Relaxed structures from a DFT study of NH2 adsorbed on TiN(111), with a full layer of O in the places of the next N, and H on one O in three

They can include metastable forms and reference structures, such as a clean host or a free molecule. Learned potentials proposed many of the starting structures, and made any amorphous part.

A slab (H6N37O24Ti48), relaxed in r2SCAN+rVV10 with the first 48 atoms held:
115
Lattice="10.3475 0 0 -5.1737 8.9612 0 0 0 27" pbc="T T F"
O 1.725 0 5
O 6.898 0 5
O -0.862 1.494 5
O 4.311 1.494 5
O 1.725 2.987 5
O 6.898 2.987 5
O -0.862 4.481 5
O 4.311 4.481 5
O -3.449 5.974 5
O 1.725 5.974 5
O -0.862 7.468 5
O 4.311 7.468 5
Ti 3.449 0 5.95
Ti 8.623 0 5.95
Ti 0.862 1.494 5.95
Ti 6.036 1.494 5.95
Ti -1.725 2.987 5.95
Ti 3.449 2.987 5.95
Ti 0.862 4.481 5.95
Ti 6.036 4.481 5.95
Ti -1.725 5.974 5.95
Ti 3.449 5.974 5.95
Ti -4.311 7.468 5.95
Ti 0.862 7.468 5.95
N 0 0 7.17
N 5.174 0 7.17
N 2.587 1.494 7.17
N 7.761 1.494 7.17
N 0 2.987 7.17
N 5.174 2.987 7.17
N -2.587 4.481 7.17
N 2.587 4.481 7.17
N 0 5.974 7.17
N 5.174 5.974 7.17
N -2.587 7.468 7.17
N 2.587 7.468 7.17
Ti 1.725 0 8.389
Ti 6.898 0 8.389
Ti -0.862 1.494 8.389
Ti 4.311 1.494 8.389
Ti 1.725 2.987 8.389
Ti 6.898 2.987 8.389
Ti -0.862 4.481 8.389
Ti 4.311 4.481 8.389
Ti -3.449 5.974 8.389
Ti 1.725 5.974 8.389
Ti -0.862 7.468 8.389
Ti 4.311 7.468 8.389
N 0.865 1.493 9.614
N 6.035 1.498 9.615
N -1.719 2.987 9.615
N 3.455 2.988 9.614
N 0.861 4.477 9.614
N 6.037 4.481 9.613
N -1.724 5.976 9.616
N 3.446 5.979 9.613
N -4.31 7.468 9.613
N 0.859 7.469 9.614
N -1.725 8.959 9.613
N 3.446 8.958 9.611
Ti 5.176 0.006 10.836
Ti 10.343 0.003 10.828
Ti 2.591 1.498 10.836
Ti 7.764 1.494 10.843
Ti 0.011 2.979 10.843
Ti 5.182 2.998 10.848
Ti -2.583 4.471 10.832
Ti 2.59 4.48 10.842
Ti 0.003 5.967 10.834
Ti 5.166 5.971 10.825
Ti 2.573 7.47 10.844
Ti -2.592 7.469 10.85
N -0.856 1.506 12.064
N 4.307 1.488 12.074
N 1.707 2.989 12.067
N 6.881 2.987 12.067
N -0.867 4.485 12.074
N 4.319 4.466 12.066
N -3.444 5.979 12.061
N 1.728 5.987 12.061
N -0.865 7.466 12.072
N 4.321 7.467 12.061
N 1.73 8.948 12.062
N -3.443 8.954 12.062
Ti 8.644 0.051 13.241
Ti 0.893 1.423 13.243
Ti 6.074 1.425 13.242
Ti 3.369 2.985 13.243
Ti 8.541 2.992 13.242
Ti 0.905 4.553 13.248
Ti 3.475 5.927 13.233
Ti 3.455 0.008 13.327
Ti 6.068 4.558 13.25
Ti -1.714 5.976 13.331
Ti 0.819 7.471 13.275
Ti 6.03 7.476 13.308
O 5.167 0.003 14.266
O 2.586 1.49 14.265
O 7.764 1.491 14.261
O -2.587 4.48 14.263
O 2.588 4.48 14.262
O -0.006 5.963 14.267
O 5.165 5.981 14.277
O -2.593 7.462 14.254
O 2.595 7.465 14.342
O 5.162 8.95 14.279
O -0.003 2.988 14.379
O 5.172 2.984 14.379
H -0.006 3.006 15.34
H 5.171 2.955 15.341
H 2.937 7.461 15.351
H 4.407 6.634 16.429
H 4.434 8.26 16.4
N 3.829 7.459 16.555
H 3.464 7.481 17.497

A slab (H6N37O24Ti48), relaxed in r2SCAN+rVV10 with the first 48 atoms held:
115
Lattice="10.3475 0 0 -5.1737 8.9612 0 0 0 27" pbc="T T F"
O 1.725 0 5
O 6.898 0 5
O -0.862 1.494 5
O 4.311 1.494 5
O 1.725 2.987 5
O 6.898 2.987 5
O -0.862 4.481 5
O 4.311 4.481 5
O -3.449 5.974 5
O 1.725 5.974 5
O -0.862 7.468 5
O 4.311 7.468 5
Ti 3.449 0 5.95
Ti 8.623 0 5.95
Ti 0.862 1.494 5.95
Ti 6.036 1.494 5.95
Ti -1.725 2.987 5.95
Ti 3.449 2.987 5.95
Ti 0.862 4.481 5.95
Ti 6.036 4.481 5.95
Ti -1.725 5.974 5.95
Ti 3.449 5.974 5.95
Ti -4.311 7.468 5.95
Ti 0.862 7.468 5.95
N 0 0 7.17
N 5.174 0 7.17
N 2.587 1.494 7.17
N 7.761 1.494 7.17
N 0 2.987 7.17
N 5.174 2.987 7.17
N -2.587 4.481 7.17
N 2.587 4.481 7.17
N 0 5.974 7.17
N 5.174 5.974 7.17
N -2.587 7.468 7.17
N 2.587 7.468 7.17
Ti 1.725 0 8.389
Ti 6.898 0 8.389
Ti -0.862 1.494 8.389
Ti 4.311 1.494 8.389
Ti 1.725 2.987 8.389
Ti 6.898 2.987 8.389
Ti -0.862 4.481 8.389
Ti 4.311 4.481 8.389
Ti -3.449 5.974 8.389
Ti 1.725 5.974 8.389
Ti -0.862 7.468 8.389
Ti 4.311 7.468 8.389
N 3.449 -0.001 9.612
N 0.864 1.492 9.615
N 6.035 1.498 9.613
N -1.719 2.986 9.614
N 3.454 2.989 9.613
N 0.861 4.475 9.615
N 6.037 4.483 9.611
N -1.724 5.977 9.613
N 3.445 5.979 9.614
N -4.309 7.469 9.613
N 0.86 7.469 9.615
N 3.445 8.957 9.615
Ti 5.178 0.007 10.835
Ti 2.59 1.501 10.835
Ti 7.763 1.494 10.844
Ti 0.005 2.975 10.844
Ti 5.181 2.999 10.846
Ti -2.58 4.473 10.824
Ti 2.586 4.482 10.844
Ti 0.003 5.967 10.834
Ti 5.163 5.977 10.824
Ti 2.574 7.467 10.844
Ti 5.166 8.96 10.834
Ti -2.586 7.469 10.852
N -0.856 1.507 12.065
N 4.308 1.487 12.075
N 1.714 2.99 12.07
N 6.887 2.98 12.056
N -0.866 4.486 12.073
N 4.311 4.467 12.057
N -3.445 5.982 12.057
N 1.733 5.987 12.065
N -0.874 7.466 12.064
N 4.317 7.467 12.073
N -3.445 8.95 12.064
N 1.732 8.954 12.07
Ti 8.66 0.075 13.248
Ti 0.901 1.429 13.239
Ti 8.542 2.996 13.241
Ti 6.062 4.526 13.213
Ti 0.909 4.55 13.248
Ti 3.497 5.909 13.241
Ti 0.787 7.469 13.239
Ti 3.453 0.006 13.325
Ti 6.056 1.444 13.268
Ti 3.396 2.98 13.268
Ti -1.718 5.968 13.327
Ti 6.027 7.471 13.327
O 2.585 1.489 14.263
O 7.759 1.497 14.268
O 5.173 2.987 14.341
O 2.59 4.481 14.267
O 7.755 4.479 14.273
O -0.005 5.964 14.265
O 5.175 5.968 14.274
O -2.594 7.455 14.256
O -0.003 8.957 14.263
O 5.167 8.952 14.265
O 0 2.984 14.378
O 2.584 7.466 14.378
H 0.012 2.971 15.34
H 5.335 3.268 15.348
H 2.568 7.472 15.34
H 6.779 4.141 16.449
H 5.369 4.956 16.448
N 5.777 4.035 16.577
H 5.586 3.706 17.514

A slab (H6N37O24Ti48), relaxed in rev-vdW-DF2 with the first 48 atoms held:
115
Lattice="10.362 0 0 -5.181 8.9737 0 0 0 27.0378" pbc="T T F"
O 1.727 0 5.007
O 6.908 0 5.007
O -0.863 1.496 5.007
O 4.317 1.496 5.007
O 1.727 2.991 5.007
O 6.908 2.991 5.007
O -0.863 4.487 5.007
O 4.317 4.487 5.007
O -3.454 5.982 5.007
O 1.727 5.982 5.007
O -0.863 7.479 5.007
O 4.317 7.479 5.007
Ti 3.454 0 5.958
Ti 8.635 0 5.958
Ti 0.863 1.496 5.958
Ti 6.045 1.496 5.958
Ti -1.727 2.991 5.958
Ti 3.454 2.991 5.958
Ti 0.863 4.487 5.958
Ti 6.045 4.487 5.958
Ti -1.727 5.982 5.958
Ti 3.454 5.982 5.958
Ti -4.317 7.479 5.958
Ti 0.863 7.479 5.958
N 0 0 7.18
N 5.181 0 7.18
N 2.591 1.496 7.18
N 7.772 1.496 7.18
N 0 2.991 7.18
N 5.181 2.991 7.18
N -2.591 4.487 7.18
N 2.591 4.487 7.18
N 0 5.982 7.18
N 5.181 5.982 7.18
N -2.591 7.479 7.18
N 2.591 7.479 7.18
Ti 1.727 0 8.401
Ti 6.908 0 8.401
Ti -0.863 1.496 8.401
Ti 4.317 1.496 8.401
Ti 1.727 2.991 8.401
Ti 6.908 2.991 8.401
Ti -0.863 4.487 8.401
Ti 4.317 4.487 8.401
Ti -3.454 5.982 8.401
Ti 1.727 5.982 8.401
Ti -0.863 7.479 8.401
Ti 4.317 7.479 8.401
N 0.863 1.49 9.635
N 6.045 1.506 9.631
N -1.712 2.977 9.616
N 3.469 3.007 9.616
N 0.865 4.479 9.63
N 6.044 4.493 9.633
N -1.731 5.988 9.627
N 3.457 5.989 9.635
N -4.312 7.479 9.628
N 0.85 7.479 9.609
N -1.735 8.971 9.626
N 3.457 8.969 9.633
Ti 5.177 0 10.84
Ti 2.611 1.529 10.815
Ti -2.567 4.453 10.816
Ti -0.004 5.984 10.842
Ti 2.543 7.483 10.836
Ti 7.783 1.491 10.86
Ti 0.005 2.974 10.88
Ti 5.186 3.016 10.882
Ti 2.605 4.492 10.858
Ti 5.195 6.029 10.901
Ti -2.626 7.48 10.908
Ti 5.196 8.93 10.896
N 1.748 0.011 12.065
N -0.858 1.5 12.085
N 4.32 1.515 12.076
N 1.718 2.989 12.084
N 6.9 2.995 12.084
N -0.859 4.47 12.078
N 4.324 4.484 12.085
N -3.433 5.97 12.063
N 1.73 5.997 12.075
N -0.875 7.479 12.064
N 4.269 7.479 12.054
N 1.732 8.96 12.077
Ti 8.678 0.029 13.218
Ti 3.469 0.079 13.207
Ti 0.925 1.414 13.214
Ti 6.105 4.572 13.217
Ti -1.711 5.907 13.204
Ti 3.496 5.957 13.214
Ti 6.085 1.419 13.269
Ti 3.358 2.999 13.291
Ti 8.539 2.991 13.292
Ti 0.902 4.569 13.273
Ti 0.77 7.484 13.263
O 2.596 1.488 14.298
O 7.771 1.488 14.287
O -2.586 4.496 14.298
O 2.59 4.492 14.289
O -0.013 5.99 14.292
O -0.014 8.965 14.292
O 10.337 0.02 14.435
O 0 2.986 14.391
O 5.181 2.994 14.391
O 5.156 5.965 14.434
O 2.577 7.476 14.402
O -2.458 7.478 14.579
Ti 5.957 7.48 14.998
H -1.839 7.476 15.337
H 0.015 2.986 15.363
H 5.197 2.984 15.363
H 2.527 7.469 15.373
N 5.861 7.48 16.892
H 5.772 6.643 17.469
H -4.592 8.317 17.468

A slab (H6N37O24Ti48), relaxed in vdW-DF2 with the first 48 atoms held:
115
Lattice="10.6041 0 0 -5.3021 9.1834 0 0 0 27.6696" pbc="T T F"
O 1.768 0 5.124
O 7.069 0 5.124
O -0.883 1.531 5.124
O 4.418 1.531 5.124
O 1.768 3.061 5.124
O 7.069 3.061 5.124
O -0.883 4.592 5.124
O 4.418 4.592 5.124
O -3.535 6.122 5.124
O 1.768 6.122 5.124
O -0.883 7.653 5.124
O 4.418 7.653 5.124
Ti 3.534 0 6.098
Ti 8.837 0 6.098
Ti 0.883 1.531 6.098
Ti 6.186 1.531 6.098
Ti -1.768 3.061 6.098
Ti 3.534 3.061 6.098
Ti 0.883 4.592 6.098
Ti 6.186 4.592 6.098
Ti -1.768 6.122 6.098
Ti 3.534 6.122 6.098
Ti -4.418 7.653 6.098
Ti 0.883 7.653 6.098
N 0 0 7.348
N 5.302 0 7.348
N 2.651 1.531 7.348
N 7.953 1.531 7.348
N 0 3.061 7.348
N 5.302 3.061 7.348
N -2.651 4.592 7.348
N 2.651 4.592 7.348
N 0 6.122 7.348
N 5.302 6.122 7.348
N -2.651 7.653 7.348
N 2.651 7.653 7.348
Ti 1.768 0 8.597
Ti 7.069 0 8.597
Ti -0.883 1.531 8.597
Ti 4.418 1.531 8.597
Ti 1.768 3.061 8.597
Ti 7.069 3.061 8.597
Ti -0.883 4.592 8.597
Ti 4.418 4.592 8.597
Ti -3.535 6.122 8.597
Ti 1.768 6.122 8.597
Ti -0.883 7.653 8.597
Ti 4.418 7.653 8.597
N -1.75 3.045 9.839
N 3.552 3.078 9.839
N -1.772 6.126 9.85
N 0.87 7.654 9.83
N -1.775 9.181 9.849
N 0.884 1.526 9.859
N 6.187 1.541 9.857
N 0.885 4.583 9.857
N 6.186 4.596 9.857
N 3.537 6.13 9.858
N -4.411 7.654 9.851
N 3.536 9.177 9.856
Ti 7.972 1.521 11.107
Ti 2.678 1.572 11.055
Ti 0.008 3.036 11.145
Ti 5.31 3.094 11.146
Ti -2.622 4.549 11.057
Ti 2.672 4.601 11.104
Ti -0.01 6.125 11.085
Ti 2.589 7.657 11.091
Ti -0.009 9.181 11.082
Ti 5.321 6.183 11.161
Ti -2.698 7.656 11.182
Ti 5.321 9.125 11.156
N 1.796 0.028 12.333
N -3.505 6.093 12.331
N -0.894 7.653 12.347
N 4.349 7.654 12.321
N -0.879 1.533 12.369
N 4.419 1.548 12.36
N 1.762 3.058 12.37
N 7.064 3.066 12.37
N -0.881 4.575 12.363
N 4.424 4.59 12.37
N 1.768 6.136 12.36
N 1.769 9.17 12.362
Ti 8.9 0.029 13.527
Ti 3.548 0.084 13.514
Ti 0.943 1.426 13.52
Ti 6.244 4.698 13.523
Ti -1.753 6.043 13.511
Ti 3.597 6.097 13.523
Ti 6.233 1.44 13.582
Ti 3.413 3.065 13.624
Ti 8.717 3.066 13.624
Ti 0.927 4.688 13.586
Ti 0.771 7.659 13.583
O 2.658 1.521 14.611
O 7.956 1.522 14.597
O -2.645 4.603 14.612
O 2.653 4.598 14.598
O -0.014 6.131 14.602
O -0.016 9.175 14.601
O -0.003 3.054 14.708
O 5.299 3.067 14.707
O 2.634 7.652 14.717
O 5.29 6.135 14.759
O 5.29 9.174 14.762
O -2.548 7.652 14.926
Ti 6.082 7.654 15.404
H 0.02 3.051 15.677
H 5.321 3.06 15.676
H 2.589 7.646 15.686
H -1.941 7.65 15.688
N 5.97 7.647 17.327
H 5.866 6.815 17.9
H -4.738 8.475 17.904

A slab (H6N37O24Ti48), relaxed in RPBE with the first 48 atoms held:
115
Lattice="10.4686 0 0 -5.2343 9.066 0 0 0 27.3159" pbc="T T F"
O 1.745 0 5.059
O 6.979 0 5.059
O -0.872 1.512 5.059
O 4.361 1.512 5.059
O 1.745 3.022 5.059
O 6.979 3.022 5.059
O -0.872 4.533 5.059
O 4.361 4.533 5.059
O -3.489 6.044 5.059
O 1.745 6.044 5.059
O -0.872 7.555 5.059
O 4.361 7.555 5.059
Ti 3.489 0 6.02
Ti 8.724 0 6.02
Ti 0.872 1.512 6.02
Ti 6.107 1.512 6.02
Ti -1.745 3.022 6.02
Ti 3.489 3.022 6.02
Ti 0.872 4.533 6.02
Ti 6.107 4.533 6.02
Ti -1.745 6.044 6.02
Ti 3.489 6.044 6.02
Ti -4.361 7.555 6.02
Ti 0.872 7.555 6.02
N 0 0 7.254
N 5.234 0 7.254
N 2.617 1.512 7.254
N 7.852 1.512 7.254
N 0 3.022 7.254
N 5.234 3.022 7.254
N -2.617 4.533 7.254
N 2.617 4.533 7.254
N 0 6.044 7.254
N 5.234 6.044 7.254
N -2.617 7.555 7.254
N 2.617 7.555 7.254
Ti 1.745 0 8.487
Ti 6.979 0 8.487
Ti -0.872 1.512 8.487
Ti 4.361 1.512 8.487
Ti 1.745 3.022 8.487
Ti 6.979 3.022 8.487
Ti -0.872 4.533 8.487
Ti 4.361 4.533 8.487
Ti -3.489 6.044 8.487
Ti 1.745 6.044 8.487
Ti -0.872 7.555 8.487
Ti 4.361 7.555 8.487
N 0.873 1.506 9.735
N 6.107 1.522 9.731
N -1.728 3.007 9.715
N 3.505 3.039 9.714
N 0.873 4.525 9.731
N 6.106 4.538 9.733
N -1.748 6.048 9.726
N 3.491 6.051 9.735
N -4.355 7.556 9.729
N 0.859 7.556 9.707
N -1.752 9.064 9.725
N 3.491 9.061 9.732
Ti 2.639 1.547 10.922
Ti -2.592 4.497 10.924
Ti -0.004 9.064 10.95
Ti 7.865 1.507 10.971
Ti 0.005 3.002 11.001
Ti 5.24 3.051 11.003
Ti 2.634 4.538 10.969
Ti -0.005 6.047 10.953
Ti 5.249 6.096 11.017
Ti -2.653 7.558 11.03
Ti 2.565 7.56 10.952
Ti 5.25 9.017 11.011
N 1.769 0.018 12.188
N -0.866 1.512 12.215
N 4.364 1.53 12.204
N 1.736 3.019 12.212
N 6.971 3.027 12.213
N -0.868 4.517 12.206
N 4.37 4.534 12.216
N -3.465 6.026 12.186
N 1.748 6.06 12.204
N -0.887 7.556 12.194
N 4.31 7.557 12.177
N 1.75 9.052 12.206
Ti 8.773 0.031 13.349
Ti 3.507 0.091 13.339
Ti 0.942 1.423 13.345
Ti 6.175 4.626 13.348
Ti -1.726 5.959 13.336
Ti 3.538 6.018 13.346
Ti 6.154 1.425 13.405
Ti 3.379 3.033 13.434
Ti 8.614 3.021 13.434
Ti 0.916 4.627 13.409
Ti 0.759 7.562 13.402
O 2.624 1.505 14.442
O 7.85 1.506 14.433
O -2.611 4.541 14.443
O 2.615 4.537 14.434
O -0.012 6.052 14.437
O -0.014 9.058 14.437
O -0.002 3.018 14.543
O 5.232 3.024 14.543
O 10.449 0.002 14.6
O 5.215 6.045 14.601
O 2.598 7.554 14.552
O -2.522 7.555 14.763
Ti 5.99 7.557 15.223
H 0.015 3.021 15.511
H 5.248 3.013 15.512
H 2.548 7.546 15.52
H -1.912 7.555 15.521
N 5.89 7.561 17.137
H 5.787 6.73 17.717
H -4.678 8.394 17.715

A slab (H6N37O24Ti48), relaxed in rev-vdW-DF2 with the first 48 atoms held:
115
Lattice="10.362 0 0 -5.181 8.9737 0 0 0 27.0378" pbc="T T F"
O 1.727 0 5.007
O 6.908 0 5.007
O -0.863 1.496 5.007
O 4.317 1.496 5.007
O 1.727 2.991 5.007
O 6.908 2.991 5.007
O -0.863 4.487 5.007
O 4.317 4.487 5.007
O -3.454 5.982 5.007
O 1.727 5.982 5.007
O -0.863 7.479 5.007
O 4.317 7.479 5.007
Ti 3.454 0 5.958
Ti 8.635 0 5.958
Ti 0.863 1.496 5.958
Ti 6.045 1.496 5.958
Ti -1.727 2.991 5.958
Ti 3.454 2.991 5.958
Ti 0.863 4.487 5.958
Ti 6.045 4.487 5.958
Ti -1.727 5.982 5.958
Ti 3.454 5.982 5.958
Ti -4.317 7.479 5.958
Ti 0.863 7.479 5.958
N 0 0 7.18
N 5.181 0 7.18
N 2.591 1.496 7.18
N 7.772 1.496 7.18
N 0 2.991 7.18
N 5.181 2.991 7.18
N -2.591 4.487 7.18
N 2.591 4.487 7.18
N 0 5.982 7.18
N 5.181 5.982 7.18
N -2.591 7.479 7.18
N 2.591 7.479 7.18
Ti 1.727 0 8.401
Ti 6.908 0 8.401
Ti -0.863 1.496 8.401
Ti 4.317 1.496 8.401
Ti 1.727 2.991 8.401
Ti 6.908 2.991 8.401
Ti -0.863 4.487 8.401
Ti 4.317 4.487 8.401
Ti -3.454 5.982 8.401
Ti 1.727 5.982 8.401
Ti -0.863 7.479 8.401
Ti 4.317 7.479 8.401
N 0.866 1.496 9.627
N 6.044 1.5 9.628
N -1.721 2.992 9.628
N 3.46 2.992 9.627
N 0.863 4.483 9.627
N 6.045 4.487 9.626
N -1.727 5.985 9.629
N 3.451 5.987 9.626
N -4.316 7.479 9.627
N 0.861 7.479 9.627
N -1.727 8.972 9.626
N 3.451 8.971 9.624
Ti 10.358 0.003 10.844
Ti -2.586 4.479 10.847
Ti 0.003 5.977 10.849
Ti 5.174 5.98 10.841
Ti 5.183 0.006 10.851
Ti 2.594 1.501 10.851
Ti 7.775 1.496 10.856
Ti 0.01 2.986 10.858
Ti 5.189 3.001 10.863
Ti 2.594 4.487 10.856
Ti -2.595 7.479 10.865
Ti 2.579 7.481 10.859
N -0.857 1.509 12.078
N 4.313 1.491 12.089
N 1.71 2.993 12.081
N 6.891 2.992 12.081
N -0.867 4.492 12.089
N 4.325 4.473 12.08
N -3.448 5.988 12.076
N 1.729 5.996 12.074
N -0.866 7.477 12.086
N 4.327 7.478 12.075
N -3.447 8.967 12.077
N 1.732 8.961 12.076
Ti 3.479 5.938 13.247
Ti 3.46 0.008 13.342
Ti 8.657 0.05 13.257
Ti 0.894 1.425 13.263
Ti 6.083 1.428 13.259
Ti 3.374 2.99 13.261
Ti 8.554 2.995 13.259
Ti 0.906 4.558 13.265
Ti 6.077 4.564 13.268
Ti -1.717 5.984 13.345
Ti 0.821 7.482 13.294
Ti 6.038 7.486 13.322
O 5.177 0.003 14.292
O 2.589 1.494 14.291
O 7.774 1.493 14.287
O 2.592 4.487 14.287
O 7.77 4.486 14.289
O -0.003 5.973 14.293
O 5.172 5.988 14.304
O -2.597 7.473 14.28
O 5.169 8.964 14.304
O -0.003 2.992 14.403
O 5.179 2.988 14.404
O 2.6 7.476 14.366
H -0.005 3.011 15.376
H 5.178 2.96 15.376
H 2.94 7.464 15.393
H 4.468 6.67 16.379
N 3.817 7.432 16.602
H 4.358 8.301 16.571
H 3.43 7.298 17.536

A slab (H6N37O24Ti48), relaxed in vdW-DF2 with the first 48 atoms held:
115
Lattice="10.6041 0 0 -5.3021 9.1834 0 0 0 27.6696" pbc="T T F"
O 1.768 0 5.124
O 7.069 0 5.124
O -0.883 1.531 5.124
O 4.418 1.531 5.124
O 1.768 3.061 5.124
O 7.069 3.061 5.124
O -0.883 4.592 5.124
O 4.418 4.592 5.124
O -3.535 6.122 5.124
O 1.768 6.122 5.124
O -0.883 7.653 5.124
O 4.418 7.653 5.124
Ti 3.534 0 6.098
Ti 8.837 0 6.098
Ti 0.883 1.531 6.098
Ti 6.186 1.531 6.098
Ti -1.768 3.061 6.098
Ti 3.534 3.061 6.098
Ti 0.883 4.592 6.098
Ti 6.186 4.592 6.098
Ti -1.768 6.122 6.098
Ti 3.534 6.122 6.098
Ti -4.418 7.653 6.098
Ti 0.883 7.653 6.098
N 0 0 7.348
N 5.302 0 7.348
N 2.651 1.531 7.348
N 7.953 1.531 7.348
N 0 3.061 7.348
N 5.302 3.061 7.348
N -2.651 4.592 7.348
N 2.651 4.592 7.348
N 0 6.122 7.348
N 5.302 6.122 7.348
N -2.651 7.653 7.348
N 2.651 7.653 7.348
Ti 1.768 0 8.597
Ti 7.069 0 8.597
Ti -0.883 1.531 8.597
Ti 4.418 1.531 8.597
Ti 1.768 3.061 8.597
Ti 7.069 3.061 8.597
Ti -0.883 4.592 8.597
Ti 4.418 4.592 8.597
Ti -3.535 6.122 8.597
Ti 1.768 6.122 8.597
Ti -0.883 7.653 8.597
Ti 4.418 7.653 8.597
N 3.531 6.128 9.85
N -4.416 7.654 9.85
N -1.768 9.18 9.85
N 3.53 9.179 9.849
N 0.887 1.529 9.851
N 6.184 1.537 9.852
N -1.76 3.062 9.852
N 3.542 3.062 9.851
N 0.882 4.587 9.851
N 6.188 4.594 9.85
N -1.767 6.126 9.852
N 0.88 7.654 9.852
Ti 5.304 0.009 11.098
Ti 2.659 1.536 11.096
Ti 7.956 1.531 11.104
Ti 0.015 3.048 11.112
Ti 5.315 3.079 11.117
Ti -2.642 4.583 11.092
Ti 2.655 4.591 11.104
Ti 0.002 6.113 11.096
Ti 5.292 6.124 11.087
Ti -2.654 7.654 11.126
Ti 2.632 7.656 11.116
Ti 5.294 9.182 11.09
N -0.877 1.544 12.359
N 4.414 1.525 12.368
N 1.751 3.064 12.362
N 7.054 3.061 12.362
N -0.888 4.597 12.368
N 4.426 4.578 12.361
N -3.532 6.125 12.355
N 1.771 6.134 12.357
N -0.886 7.652 12.365
N 4.429 7.653 12.357
N -3.531 9.179 12.357
N 1.774 9.172 12.359
Ti 8.87 0.066 13.571
Ti 0.92 1.452 13.568
Ti 6.228 1.453 13.571
Ti 3.444 3.057 13.573
Ti 8.744 3.071 13.571
Ti 0.931 4.675 13.578
Ti 6.224 4.68 13.575
Ti 3.572 6.064 13.56
Ti 0.819 7.658 13.596
Ti 3.542 0.011 13.67
Ti -1.756 6.124 13.675
Ti 6.175 7.662 13.652
O 5.294 0.006 14.602
O 2.653 1.526 14.6
O 7.956 1.53 14.592
O -2.648 4.595 14.598
O 2.653 4.591 14.592
O -0.008 6.111 14.603
O 5.296 6.131 14.609
O -2.657 7.648 14.587
O 5.292 9.172 14.61
O -0.002 3.061 14.717
O 5.302 3.061 14.717
O 2.656 7.652 14.686
H 5.301 3.041 15.687
H -0.004 3.071 15.687
H 2.887 7.642 15.675
H 4.524 6.843 16.889
H 4.449 8.47 17.017
N 3.893 7.619 17.09
H 3.558 7.529 18.044

A slab (H6N37O24Ti48), relaxed in RPBE with the first 48 atoms held:
115
Lattice="10.4686 0 0 -5.2343 9.066 0 0 0 27.3159" pbc="T T F"
O 1.745 0 5.059
O 6.979 0 5.059
O -0.872 1.512 5.059
O 4.361 1.512 5.059
O 1.745 3.022 5.059
O 6.979 3.022 5.059
O -0.872 4.533 5.059
O 4.361 4.533 5.059
O -3.489 6.044 5.059
O 1.745 6.044 5.059
O -0.872 7.555 5.059
O 4.361 7.555 5.059
Ti 3.489 0 6.02
Ti 8.724 0 6.02
Ti 0.872 1.512 6.02
Ti 6.107 1.512 6.02
Ti -1.745 3.022 6.02
Ti 3.489 3.022 6.02
Ti 0.872 4.533 6.02
Ti 6.107 4.533 6.02
Ti -1.745 6.044 6.02
Ti 3.489 6.044 6.02
Ti -4.361 7.555 6.02
Ti 0.872 7.555 6.02
N 0 0 7.254
N 5.234 0 7.254
N 2.617 1.512 7.254
N 7.852 1.512 7.254
N 0 3.022 7.254
N 5.234 3.022 7.254
N -2.617 4.533 7.254
N 2.617 4.533 7.254
N 0 6.044 7.254
N 5.234 6.044 7.254
N -2.617 7.555 7.254
N 2.617 7.555 7.254
Ti 1.745 0 8.487
Ti 6.979 0 8.487
Ti -0.872 1.512 8.487
Ti 4.361 1.512 8.487
Ti 1.745 3.022 8.487
Ti 6.979 3.022 8.487
Ti -0.872 4.533 8.487
Ti 4.361 4.533 8.487
Ti -3.489 6.044 8.487
Ti 1.745 6.044 8.487
Ti -0.872 7.555 8.487
Ti 4.361 7.555 8.487
N 0.875 1.51 9.727
N 6.106 1.517 9.727
N -1.738 3.022 9.727
N 3.496 3.024 9.727
N 0.871 4.528 9.727
N 6.107 4.534 9.726
N -1.745 6.047 9.727
N 3.486 6.049 9.726
N -4.36 7.556 9.726
N 0.87 7.556 9.726
N -1.746 9.064 9.724
N 3.486 9.062 9.725
Ti 5.236 0.007 10.959
Ti 10.461 0 10.956
Ti 2.623 1.517 10.959
Ti 7.853 1.512 10.967
Ti 0.013 3.013 10.975
Ti 5.245 3.036 10.98
Ti -2.61 4.524 10.955
Ti 2.62 4.533 10.967
Ti 0.001 6.037 10.958
Ti 5.223 6.045 10.953
Ti -2.619 7.556 10.982
Ti 2.601 7.558 10.976
N -0.867 1.524 12.206
N 4.358 1.506 12.213
N 1.728 3.025 12.207
N 6.963 3.022 12.208
N -0.876 4.539 12.214
N 4.368 4.521 12.208
N -3.485 6.05 12.2
N 1.752 6.056 12.202
N -0.877 7.555 12.206
N 4.371 7.556 12.207
N -3.485 9.059 12.201
N 1.754 9.056 12.203
Ti 8.763 0.062 13.403
Ti 0.913 1.436 13.392
Ti 6.147 1.432 13.394
Ti 3.399 3.02 13.394
Ti 8.632 3.03 13.393
Ti 0.918 4.618 13.4
Ti 6.15 4.618 13.399
Ti 3.532 5.99 13.395
Ti 0.81 7.56 13.405
Ti 3.499 0.011 13.476
Ti -1.731 6.047 13.481
Ti -4.366 7.565 13.475
O 5.23 0.001 14.438
O 2.618 1.507 14.435
O 7.852 1.509 14.433
O -2.616 4.535 14.434
O 2.616 4.533 14.432
O -0.004 6.037 14.439
O 5.233 6.05 14.439
O -2.62 7.55 14.424
O 5.23 9.058 14.44
O 2.619 7.554 14.521
O -0.002 3.022 14.551
O 5.233 3.022 14.551
H -0.005 3.021 15.519
H 5.229 3.011 15.52
H 2.698 7.548 15.544
N 3.003 7.534 17.178
H 3.994 7.314 17.295
H 2.834 8.44 17.616
H 2.466 6.835 17.693
